Relaxed structures: I4/mmm HfH2(112) on P3121 AlPO4(0001)

5 cells of HfH2(112) on 4 of AlPO4(0001), with [1-10] along [2-1-10]; the film is strained by +4.1% and +0.3% in the plane and −2.1% along its normal. The learned potential PET-MAD placed the film on the substrate, for up to three pairs of terminations. DFT then relaxed up to 6 Å on each side of the interface, with the rest of the substrate held and the rest of the film rigid, and the same atoms of each slab alone.

The interface (24 Al, 70 H, 35 Hf, 96 O and 24 P atoms), relaxed in r2SCAN+rVV10:
249
Lattice="-2.446 4.2365 0 -14.6757 -8.473 0 0 0 46.08" pbc="T T F"
O -14.591 -4.038 6.922
O -7.253 0.199 6.922
O -9.304 -3.975 7.18
O -1.966 0.262 7.18
P -14.959 -4.503 8.245
P -7.622 -0.267 8.245
O -15.741 -5.863 8.304
O -11.046 -5.642 8.274
P -10.258 -4.415 8.335
Al -8.043 -3.338 8.264
O -8.403 -1.627 8.304
O -3.708 -1.406 8.274
P -2.92 -0.179 8.335
Al -0.705 0.899 8.264
O -13.651 -7.634 8.873
O -6.313 -3.398 8.873
O -10.954 -3.158 8.881
O -3.616 1.078 8.881
O -13.905 -4.649 9.369
O -8.932 -4.548 9.413
O -6.567 -0.412 9.369
O -1.594 -0.312 9.413
Al -13.369 -6.176 10.055
Al -10.987 -1.93 10.1
Al -6.031 -1.939 10.055
Al -3.649 2.307 10.1
O -11.887 -5.99 10.888
O -4.549 -1.753 10.888
O -9.458 -1.721 10.896
O -2.12 2.515 10.896
O -14.481 -6.685 11.329
O -7.143 -2.449 11.329
O -12.013 -2.434 11.401
O -4.676 1.803 11.401
P -13.408 -2.271 11.981
P -8.521 -2.264 11.968
P -6.07 1.966 11.981
P -1.183 1.973 11.968
O -13.885 -3.619 12.503
O -8.993 -3.619 12.503
O -6.548 0.618 12.503
O -1.656 0.618 12.503
O -15.83 -5.511 13.136
O -10.938 -5.511 13.136
O -8.492 -1.275 13.136
O -3.6 -1.275 13.136
Al -14.864 -4.237 13.806
Al -9.973 -4.237 13.806
Al -7.527 0 13.806
Al -2.635 0 13.806
O -13.384 -7.198 14.475
O -10.938 -2.962 14.475
O -6.046 -2.962 14.475
O -3.6 1.275 14.475
O -13.885 -4.854 15.108
O -8.994 -4.854 15.108
O -6.548 -0.618 15.108
O -1.656 -0.618 15.108
P -13.357 -6.189 15.619
P -10.911 -1.952 15.619
P -6.019 -1.952 15.619
P -3.573 2.284 15.619
O -11.937 -5.979 16.131
O -9.491 -1.743 16.131
O -4.599 -1.743 16.131
O -2.153 2.494 16.131
O -14.218 -6.717 16.764
O -11.772 -2.48 16.764
O -6.88 -2.48 16.764
O -4.434 1.756 16.764
Al -13.358 -2.282 17.433
Al -8.467 -2.282 17.433
Al -6.021 1.955 17.433
Al -1.129 1.955 17.433
O -13.98 -3.755 18.102
O -9.088 -3.755 18.102
O -6.642 0.482 18.102
O -1.75 0.481 18.102
O -15.759 -5.362 18.736
O -10.867 -5.362 18.736
O -8.421 -1.125 18.736
O -3.529 -1.125 18.736
P -14.867 -4.237 19.247
P -9.975 -4.237 19.247
P -7.529 0 19.247
P -2.638 0 19.247
O -13.313 -7.348 19.758
O -10.867 -3.112 19.758
O -5.975 -3.111 19.758
O -3.529 1.125 19.758
O -13.98 -4.718 20.392
O -9.088 -4.718 20.392
O -6.642 -0.482 20.392
O -1.75 -0.481 20.392
Al -13.358 -6.191 21.061
Al -10.912 -1.955 21.061
Al -6.021 -1.955 21.061
Al -3.575 2.282 21.061
O -11.772 -5.993 21.73
O -9.326 -1.756 21.73
O -4.434 -1.756 21.73
O -1.988 2.48 21.73
O -14.383 -6.73 22.363
O -11.937 -2.494 22.363
O -7.045 -2.494 22.363
O -4.599 1.743 22.363
P -13.361 -2.266 22.88
P -8.465 -2.267 22.889
P -6.017 1.946 22.882
P -1.131 1.931 22.87
O -1.634 0.567 23.324
O -13.957 -3.571 23.387
O -6.579 0.619 23.41
O -8.953 -3.604 23.454
O -15.846 -5.566 24.046
O -10.914 -5.482 24.018
O -3.546 -1.306 24.044
O -8.527 -1.222 24.006
Al -14.9 -4.252 24.685
Al -2.44 -0.127 24.693
Al -7.628 0.092 24.701
Al -9.925 -4.264 24.751
O -6.031 -2.8 25.417
O -3.535 1.014 25.37
O -13.566 -7.409 25.508
O -10.772 -2.936 25.465
O -13.627 -4.902 25.684
O -3.684 3.459 25.811
O -9.129 -4.96 26.142
O -6.913 -0.605 26.13
P -13.369 -6.202 26.438
P -3.837 2.061 26.428
P -6.466 -1.979 26.63
P -10.928 -2.006 26.658
O -5.31 1.964 26.819
O -11.916 -6.27 26.906
O -9.682 -1.684 27.435
O -7.475 -2.727 27.462
O -14.323 -6.215 27.639
O -5.277 -1.652 27.597
O -2.928 1.802 27.629
O -11.913 -2.712 27.667
Al -6.394 1.496 28.099
Al -10.904 -6.07 28.327
Hf -8.599 -2.206 29.183
H -9.485 -4.056 29.324
H -13.638 -3.724 29.379
H -3.642 -0.706 29.41
H -7.764 -0.373 29.41
H -12.479 -5.751 29.544
H -0.756 0.946 29.498
H -4.788 1.278 29.538
H -1.846 3.041 29.504
Hf -14.488 -5.704 29.608
H -6.612 -2.365 29.622
H -10.587 -2.009 29.58
Hf -2.768 1.236 29.589
Hf -11.427 -3.757 29.669
Hf -5.741 -0.548 29.682
H -8.069 -3.311 30.985
Hf -14.314 -2.706 31.036
H -9.303 -1.201 31.014
Hf -11.371 -0.942 31
Hf -8.469 0.671 31.044
Hf -5.516 2.405 31.03
Hf -2.564 4.086 31.047
H -15.184 -4.567 31.145
H -2.192 0.026 31.131
H -13.934 -6.764 31.161
H -10.998 -5.032 31.159
H -12.311 -2.834 31.202
H -5.088 -1.752 31.209
H -6.403 0.524 31.191
H -3.441 2.221 31.153
H -12.564 -5.91 32.701
H -9.651 -4.219 32.703
H -13.786 -3.824 32.703
H -6.723 -2.533 32.688
Hf -8.803 -2.323 32.672
H -10.863 -2.091 32.675
H -3.76 -0.829 32.706
H -7.911 -0.453 32.697
H -0.839 0.87 32.714
H -4.986 1.262 32.702
H -2.033 2.956 32.713
Hf -14.629 -5.713 32.763
Hf -11.71 -3.996 32.751
Hf -5.831 -0.644 32.762
Hf -2.901 1.066 32.752
H -14.119 -6.868 34.311
H -11.184 -5.174 34.311
H -15.379 -4.687 34.311
H -8.248 -3.479 34.311
H -12.444 -2.992 34.311
Hf -14.504 -2.813 34.311
H -5.313 -1.785 34.311
H -9.509 -1.298 34.311
Hf -11.569 -1.118 34.311
H -2.378 -0.09 34.311
H -6.574 0.397 34.311
Hf -8.634 0.577 34.311
H -3.639 2.092 34.311
Hf -5.699 2.271 34.311
Hf -2.764 3.966 34.311
H -12.781 -6.051 35.91
Hf -14.867 -5.846 35.866
H -9.845 -4.356 35.91
Hf -11.932 -4.151 35.866
H -13.998 -3.935 35.911
H -6.91 -2.661 35.91
Hf -8.997 -2.457 35.866
H -11.063 -2.24 35.911
H -3.975 -0.967 35.91
Hf -6.062 -0.762 35.866
H -8.128 -0.546 35.911
H -1.04 0.728 35.91
Hf -3.127 0.932 35.866
H -5.193 1.149 35.911
H -2.258 2.844 35.911
H -14.239 -7.048 37.397
H -11.304 -5.353 37.397
H -15.594 -4.703 37.397
H -8.369 -3.659 37.397
H -12.659 -3.008 37.397
H -5.433 -1.964 37.397
H -9.723 -1.314 37.397
H -2.498 -0.269 37.397
H -6.788 0.381 37.397
H -3.853 2.075 37.397
Hf -14.671 -2.91 37.598
Hf -11.736 -1.216 37.598
Hf -8.801 0.479 37.598
Hf -5.865 2.174 37.598
Hf -2.93 3.868 37.598
Hf -14.958 -5.9 38.749
Hf -12.023 -4.205 38.749
Hf -9.088 -2.511 38.749
Hf -6.153 -0.816 38.749
Hf -3.217 0.879 38.749
H -12.912 -6.035 39.178
H -9.977 -4.34 39.178
H -14.048 -4.055 39.182
H -7.042 -2.646 39.178
H -11.112 -2.361 39.182
H -4.107 -0.951 39.178
H -8.177 -0.666 39.182
H -1.172 0.744 39.178
H -5.242 1.029 39.182
H -2.307 2.723 39.182

The strained slab of I4/mmm HfH2(112) alone (70 H and 35 Hf atoms), relaxed in r2SCAN+rVV10:
105
Lattice="-2.446 4.2365 0 -14.6757 -8.473 0 0 0 23.04" pbc="T T F"
H -12.517 -5.777 6.65
H -9.582 -4.082 6.65
H -13.649 -3.817 6.65
H -6.647 -2.388 6.65
H -10.713 -2.122 6.65
H -3.712 -0.693 6.65
H -7.778 -0.428 6.65
H -0.777 1.002 6.65
H -4.843 1.267 6.65
H -1.908 2.961 6.65
Hf -14.543 -5.64 7.004
Hf -11.608 -3.945 7.004
Hf -8.673 -2.251 7.004
Hf -5.738 -0.556 7.004
Hf -2.803 1.138 7.004
Hf -14.342 -2.699 8.216
Hf -11.407 -1.005 8.216
Hf -8.472 0.69 8.216
Hf -5.537 2.384 8.216
Hf -2.601 4.079 8.216
H -13.931 -6.804 8.398
H -10.996 -5.109 8.398
H -15.245 -4.528 8.398
H -8.061 -3.415 8.398
H -12.31 -2.833 8.398
H -5.126 -1.72 8.398
H -9.375 -1.139 8.398
H -2.19 -0.025 8.398
H -6.44 0.556 8.397
H -3.504 2.251 8.397
H -12.573 -5.919 9.917
H -9.637 -4.224 9.917
H -13.799 -3.794 9.917
H -6.702 -2.529 9.917
H -10.864 -2.099 9.917
H -3.767 -0.835 9.917
H -7.929 -0.405 9.917
H -0.832 0.86 9.917
H -4.994 1.29 9.917
H -2.059 2.984 9.917
Hf -14.659 -5.707 9.95
Hf -11.724 -4.012 9.95
Hf -8.789 -2.317 9.95
Hf -5.854 -0.623 9.95
Hf -2.918 1.072 9.95
H -14.097 -6.837 11.522
H -11.162 -5.142 11.522
H -15.358 -4.655 11.522
H -8.227 -3.448 11.522
H -12.423 -2.961 11.522
Hf -14.483 -2.781 11.522
H -5.292 -1.753 11.522
H -9.488 -1.266 11.522
Hf -11.548 -1.086 11.522
H -2.357 -0.058 11.522
H -6.553 0.429 11.522
Hf -8.613 0.608 11.522
H -3.617 2.123 11.522
Hf -5.678 2.303 11.522
Hf -2.742 3.998 11.522
H -12.759 -6.019 13.121
Hf -14.846 -5.814 13.078
H -9.824 -4.324 13.121
Hf -11.911 -4.12 13.078
H -13.977 -3.903 13.122
H -6.889 -2.63 13.121
Hf -8.976 -2.425 13.078
H -11.042 -2.209 13.122
H -3.954 -0.935 13.121
Hf -6.041 -0.731 13.078
H -8.106 -0.514 13.122
H -1.018 0.76 13.121
Hf -3.105 0.964 13.078
H -5.171 1.181 13.122
H -2.236 2.875 13.122
H -14.217 -7.016 14.609
H -11.282 -5.322 14.609
H -15.572 -4.671 14.608
H -8.347 -3.627 14.609
H -12.637 -2.977 14.608
H -5.412 -1.932 14.609
H -9.702 -1.282 14.608
H -2.477 -0.238 14.609
H -6.767 0.412 14.608
H -3.832 2.107 14.608
Hf -14.649 -2.879 14.809
Hf -11.714 -1.184 14.809
Hf -8.779 0.511 14.809
Hf -5.844 2.205 14.809
Hf -2.909 3.9 14.809
Hf -14.937 -5.868 15.96
Hf -12.001 -4.174 15.96
Hf -9.066 -2.479 15.96
Hf -6.131 -0.784 15.96
Hf -3.196 0.91 15.96
H -12.891 -6.003 16.389
H -9.956 -4.309 16.389
H -14.026 -4.023 16.393
H -7.021 -2.614 16.389
H -11.091 -2.329 16.393
H -4.085 -0.919 16.389
H -8.156 -0.634 16.393
H -1.15 0.775 16.389
H -5.221 1.06 16.393
H -2.285 2.755 16.393
